Relaxed structures: P3221 SiO2(10-10) on R-3c Fe2O3(01-12)

1 cell of SiO2(10-10) on 1 of Fe2O3(01-12), with [1-210] along [2-1-10]; the film is strained by +2.4% and +0.3% in the plane and −0.5% along its normal. The learned potential PET-MAD placed the film on the substrate, for up to three pairs of terminations. DFT then relaxed up to 6 Å on each side of the interface, with the rest of the substrate held and the rest of the film rigid, and the same atoms of each slab alone.

The interface (24 Fe, 66 O and 15 Si atoms), relaxed in r2SCAN+rVV10:
105
Lattice="4.9925 0 0 0 5.3997 0 0 0 56" pbc="T T F"
O 1.752 1.476 6.862
O 0.748 4.176 6.861
Fe 0.171 0.567 7.282
Fe 2.327 3.267 7.283
O 4.027 2.062 7.829
O 3.464 4.761 7.829
Fe 2.541 0.875 8.635
Fe 4.95 3.574 8.634
O 0.787 0.126 9.073
O 1.712 2.824 9.073
O 3.268 1.038 10.418
O 4.223 3.739 10.418
Fe 0.003 0.26 10.792
Fe 2.494 2.961 10.793
O 0.962 1.763 11.517
O 1.534 4.463 11.517
Fe 2.496 0.539 12.29
Fe 0 3.239 12.29
O 3.263 2.472 12.64
O 4.225 5.172 12.64
O 1.729 0.662 14.049
O 0.767 3.362 14.049
Fe 2.496 2.595 14.4
Fe 0 5.295 14.4
O 4.03 1.371 15.173
O 3.458 4.071 15.173
Fe 2.496 0.147 15.946
Fe 0 2.847 15.946
O 1.729 2.08 16.297
O 0.767 4.78 16.297
O 3.263 0.27 17.706
O 4.225 2.97 17.706
Fe 2.496 2.203 18.056
Fe 0 4.903 18.056
O 0.962 0.98 18.829
O 1.534 3.679 18.829
Fe 0 2.455 19.602
Fe 2.496 5.155 19.602
O 3.263 1.689 19.953
O 4.225 4.389 19.953
O 0.767 2.578 21.362
O 1.729 5.278 21.362
Fe 2.496 1.812 21.713
Fe 0 4.511 21.713
O 4.022 0.591 22.489
O 3.456 3.297 22.462
Fe 2.503 4.793 23.238
Fe 4.97 2.064 23.256
O 1.713 1.329 23.619
O 0.771 4.02 23.564
O 4.165 2.284 25.01
O 3.227 4.83 24.969
Fe 4.985 4.147 25.266
Fe 2.419 1.598 25.396
O 0.841 0.248 26.099
O 1.376 3.018 26.193
Fe 2.404 4.619 26.791
Fe 4.878 1.728 26.993
O 3.188 0.904 27.066
O 3.915 3.524 27.611
O 0.691 1.457 28.632
O 2.05 4.567 28.942
Si 3.519 3.81 29.169
Si 0.94 0.228 29.602
O 4.575 4.786 29.891
O 3.307 2.501 30.075
O 1.546 0.747 31.008
Si 2.499 2.001 31.382
O 1.629 3.254 31.916
O 3.534 1.479 32.506
O 4.637 4.54 33.08
Si 1.109 3.901 33.304
Si 3.609 0.278 33.594
O 2.142 5.038 33.821
O 1.038 2.703 34.392
O 4.146 0.902 34.982
Si 0.096 2.089 35.548
O 4.147 3.275 36.116
O 1.038 1.472 36.702
O 2.141 4.537 37.275
Si 3.608 3.899 37.503
Si 1.113 0.278 37.792
O 4.639 5.038 38.019
O 3.534 2.703 38.59
O 1.65 0.902 39.18
Si 2.592 2.089 39.746
O 1.651 3.275 40.314
O 3.535 1.472 40.9
O 4.638 4.537 41.473
Si 1.112 3.899 41.701
Si 3.609 0.278 41.99
O 2.142 5.038 42.217
O 1.038 2.703 42.787
O 4.143 0.907 43.38
Si 0.087 2.098 43.939
O 4.146 3.289 44.513
O 1.016 1.506 45.117
O 2.217 4.631 45.68
Si 3.65 3.928 45.906
Si 1.147 0.319 46.208
O 4.722 4.998 46.45
O 3.467 2.72 46.982
O 1.637 0.988 47.598
Si 2.297 2.378 48.048
O 1.839 3.262 49.18

The strained slab of P3221 SiO2(10-10) alone (30 O and 15 Si atoms), relaxed in r2SCAN+rVV10:
45
Lattice="4.9925 0 0 0 5.3997 0 0 0 34.56" pbc="T T F"
O 0.92 1.712 6.922
O 2.64 4.89 7.196
Si 1.349 0.471 7.709
Si 3.78 4.084 7.897
O 0.219 4.665 7.982
O 3.504 2.825 8.791
O 1.851 0.782 9.274
Si 2.567 2.069 9.903
O 1.582 3.215 10.471
O 3.531 1.51 11.077
O 4.616 4.556 11.605
Si 1.085 3.898 11.845
Si 3.582 0.285 12.141
O 2.115 5.045 12.368
O 1.01 2.71 12.938
O 4.119 0.909 13.528
Si 0.069 2.096 14.094
O 4.119 3.282 14.662
O 1.011 1.479 15.249
O 2.113 4.544 15.822
Si 3.58 3.906 16.049
Si 1.085 0.285 16.339
O 4.611 5.045 16.566
O 3.507 2.71 17.136
O 1.622 0.909 17.726
Si 2.565 2.096 18.292
O 1.623 3.282 18.86
O 3.507 1.479 19.447
O 4.61 4.544 20.019
Si 1.084 3.906 20.247
Si 3.582 0.285 20.536
O 2.115 5.045 20.763
O 1.01 2.71 21.334
O 4.115 0.914 21.926
Si 0.059 2.105 22.486
O 4.119 3.296 23.059
O 0.988 1.513 23.663
O 2.189 4.638 24.227
Si 3.622 3.935 24.453
Si 1.12 0.326 24.755
O 4.694 5.005 24.997
O 3.439 2.727 25.529
O 1.609 0.995 26.144
Si 2.27 2.385 26.594
O 1.812 3.269 27.726

The interface (24 Fe, 66 O and 15 Si atoms), relaxed in r2SCAN+rVV10:
105
Lattice="4.9925 0 0 0 5.3997 0 0 0 56" pbc="T T F"
O 1.752 1.476 7.346
O 0.748 4.176 7.345
Fe 0.171 0.567 7.765
Fe 2.327 3.267 7.766
O 4.027 2.062 8.312
O 3.464 4.761 8.312
Fe 2.541 0.875 9.119
Fe 4.95 3.574 9.118
O 0.787 0.126 9.557
O 1.712 2.824 9.557
O 3.268 1.038 10.902
O 4.223 3.739 10.901
Fe 0.003 0.26 11.275
Fe 2.494 2.961 11.276
O 0.962 1.763 12
O 1.534 4.463 12
Fe 2.496 0.539 12.773
Fe 0 3.239 12.773
O 3.263 2.472 13.124
O 4.225 5.172 13.124
O 1.729 0.662 14.533
O 0.767 3.362 14.533
Fe 2.496 2.595 14.884
Fe 0 5.295 14.884
O 4.03 1.371 15.656
O 3.458 4.071 15.656
Fe 2.496 0.147 16.429
Fe 0 2.847 16.429
O 1.729 2.08 16.78
O 0.767 4.78 16.78
O 3.263 0.27 18.189
O 4.225 2.97 18.189
Fe 2.496 2.203 18.54
Fe 0 4.903 18.54
O 0.962 0.98 19.312
O 1.534 3.679 19.312
Fe 0 2.455 20.085
Fe 2.496 5.155 20.085
O 3.263 1.689 20.436
O 4.225 4.389 20.436
O 0.767 2.578 21.845
O 1.729 5.278 21.845
Fe 2.496 1.812 22.196
Fe 0 4.511 22.196
O 4.03 0.593 22.955
O 3.459 3.292 22.96
Fe 4.985 2.078 23.743
Fe 2.499 4.766 23.709
O 1.727 1.31 24.066
O 0.768 4.027 24.084
O 4.238 2.182 25.469
O 3.277 4.931 25.474
Fe 2.514 1.444 25.788
Fe 0.042 4.213 25.858
O 1.575 2.957 26.534
O 1.017 0.265 26.679
Fe 2.58 4.361 27.3
Fe 0.089 1.894 27.492
O 4.213 3.58 27.641
O 3.348 0.9 27.773
O 1.215 2.021 29.028
Si 2.501 1.105 29.162
O 2.01 4.934 29.452
O 3.578 1.571 30.262
O 4.852 3.865 30.732
Si 1.343 4.46 30.884
Si 3.813 2.771 31.313
O 2.374 3.45 31.607
O 1.251 0.413 31.782
O 4.41 2.131 32.668
Si 0.413 0.92 33.069
O 4.538 5.067 33.613
O 1.431 1.464 34.2
O 2.534 3.799 34.773
Si 4.001 4.437 35
Si 1.506 2.658 35.29
O 0.039 3.298 35.517
O 3.927 0.233 36.087
O 2.043 2.034 36.677
Si 2.985 0.847 37.243
O 2.043 5.061 37.811
O 3.927 1.464 38.398
O 0.038 3.799 38.971
Si 1.504 4.437 39.198
Si 4.002 2.658 39.488
O 2.535 3.298 39.715
O 1.431 0.233 40.285
O 4.539 2.034 40.875
Si 0.489 0.847 41.441
O 4.54 5.061 42.009
O 1.431 1.464 42.596
O 2.534 3.799 43.169
Si 4.001 4.437 43.396
Si 1.503 2.652 43.686
O 0.044 3.31 43.932
O 3.944 0.255 44.469
O 1.999 1.971 45.063
Si 2.99 0.836 45.638
O 2.274 4.972 46.309
O 3.938 1.605 46.734
Si 4.215 2.859 47.636
O 0.67 3.41 47.571
Si 1.781 4.633 47.869
O 3.085 3.652 48.371
O 1.325 0.431 48.701

The strained slab of P3221 SiO2(10-10) alone (30 O and 15 Si atoms), relaxed in r2SCAN+rVV10:
45
Lattice="4.9925 0 0 0 5.3997 0 0 0 34.56" pbc="T T F"
O 1.901 2.29 7.285
Si 2.565 1.225 8.126
O 2.033 5.146 8.433
O 3.853 1.478 9.072
O 0.092 3.78 9.606
Si 1.528 4.467 9.81
Si 4.028 2.696 10.14
O 2.585 3.383 10.372
O 1.405 0.273 10.896
O 4.532 2.056 11.533
Si 0.479 0.858 12.081
O 4.538 5.064 12.65
O 1.427 1.466 13.238
O 2.53 3.8 13.81
Si 3.997 4.438 14.038
Si 1.502 2.66 14.327
O 0.035 3.299 14.554
O 3.923 0.235 15.124
O 2.039 2.035 15.715
Si 2.982 0.849 16.281
O 2.04 5.062 16.849
O 3.924 1.466 17.435
O 0.034 3.8 18.008
Si 1.501 4.438 18.236
Si 3.998 2.66 18.525
O 2.531 3.299 18.752
O 1.427 0.235 19.322
O 4.535 2.035 19.913
Si 0.485 0.849 20.479
O 4.536 5.062 21.047
O 1.427 1.466 21.633
O 2.53 3.8 22.206
Si 3.997 4.438 22.434
Si 1.5 2.654 22.723
O 0.041 3.312 22.969
O 3.94 0.256 23.506
O 1.995 1.972 24.1
Si 2.987 0.837 24.675
O 2.271 4.974 25.347
O 3.935 1.606 25.771
O 0.666 3.411 26.608
Si 4.212 2.86 26.674
Si 1.777 4.635 26.906
O 3.081 3.653 27.409
O 1.322 0.433 27.739
